Relaxed structures: Hg0.1875Mg0.8125S/MgS on Zn0.625Cd0.375Se(001)

Each layer is strained to the substrate's lattice, and an alloy is one quasirandom cell.

A superlattice of the two layers (Hg4Mg44S48), relaxed in r2SCAN:
96
Lattice="8.235 0 0 0 8.235 0 0 0 32.6347" pbc="T T T"
Mg 4.117 0 0.648
Hg 0 0 0.696
Mg 0 4.117 0.739
Mg 4.117 4.117 0.669
S 2.082 4.117 2.049
S 6.153 4.117 2.049
S 2.158 0 2.112
S 6.077 0 2.112
Mg 2.103 2.071 3.42
Mg 6.132 2.071 3.419
Mg 2.103 6.164 3.419
Mg 6.132 6.164 3.419
S 0 2.06 4.669
S 0 6.175 4.669
S 4.118 2.065 4.83
S 4.118 6.17 4.83
Hg 0 0 6.202
Mg 4.118 0 6.177
Hg 0 4.117 6.21
Mg 4.118 4.118 6.178
S 2.139 0 7.636
S 6.096 0 7.636
S 2.144 4.117 7.625
S 6.091 4.118 7.625
Mg 2.079 2.063 8.963
Mg 6.156 2.063 8.963
Mg 2.079 6.172 8.963
Mg 6.156 6.172 8.963
S 0 2.14 10.26
S 4.117 2.062 10.345
S 0 6.095 10.259
S 4.118 6.173 10.345
Hg 0 0 11.703
Mg 4.118 0 11.674
Mg 0 4.118 11.715
Mg 4.118 4.117 11.696
S 2.144 0 13.126
S 6.092 0 13.126
S 2.063 4.117 13.057
S 6.172 4.117 13.057
Mg 2.064 2.076 14.432
Mg 6.171 2.076 14.432
Mg 2.064 6.159 14.432
Mg 6.171 6.159 14.432
S 0 2.063 15.768
S 4.118 2.07 15.794
S 0 6.172 15.768
S 4.118 6.165 15.794
Mg 0 0 17.117
Mg 4.117 0 17.12
Mg 0 4.118 17.126
Mg 4.118 4.117 17.142
S 2.054 0 18.47
S 6.181 0 18.47
S 2.05 4.117 18.48
S 6.185 4.117 18.48
Mg 2.056 2.056 19.822
Mg 6.179 2.056 19.823
Mg 2.056 6.179 19.822
Mg 6.179 6.179 19.823
S 0 2.058 21.173
S 4.117 2.058 21.166
S 0 6.177 21.173
S 4.117 6.177 21.166
Mg 0 0 22.518
Mg 4.117 0 22.515
Mg 0 4.117 22.518
Mg 4.117 4.117 22.515
S 2.059 0 23.862
S 6.176 0 23.862
S 2.059 4.117 23.864
S 6.175 4.117 23.864
Mg 2.058 2.057 25.21
Mg 6.177 2.057 25.21
Mg 2.058 6.178 25.21
Mg 6.177 6.178 25.21
S 0 2.056 26.557
S 4.117 2.053 26.553
S 0 6.179 26.557
S 4.117 6.182 26.553
Mg 0 0 27.909
Mg 4.117 0 27.908
Mg 0 4.117 27.9
Mg 4.117 4.117 27.887
S 2.066 4.117 29.234
S 6.169 4.117 29.234
S 2.058 0 29.257
S 6.177 0 29.257
Mg 2.068 2.068 30.591
Mg 6.167 2.068 30.591
Mg 2.068 6.167 30.59
Mg 6.167 6.167 30.59
S 0 2.148 31.909
S 4.117 2.063 31.948
S 0 6.087 31.909
S 4.117 6.172 31.948
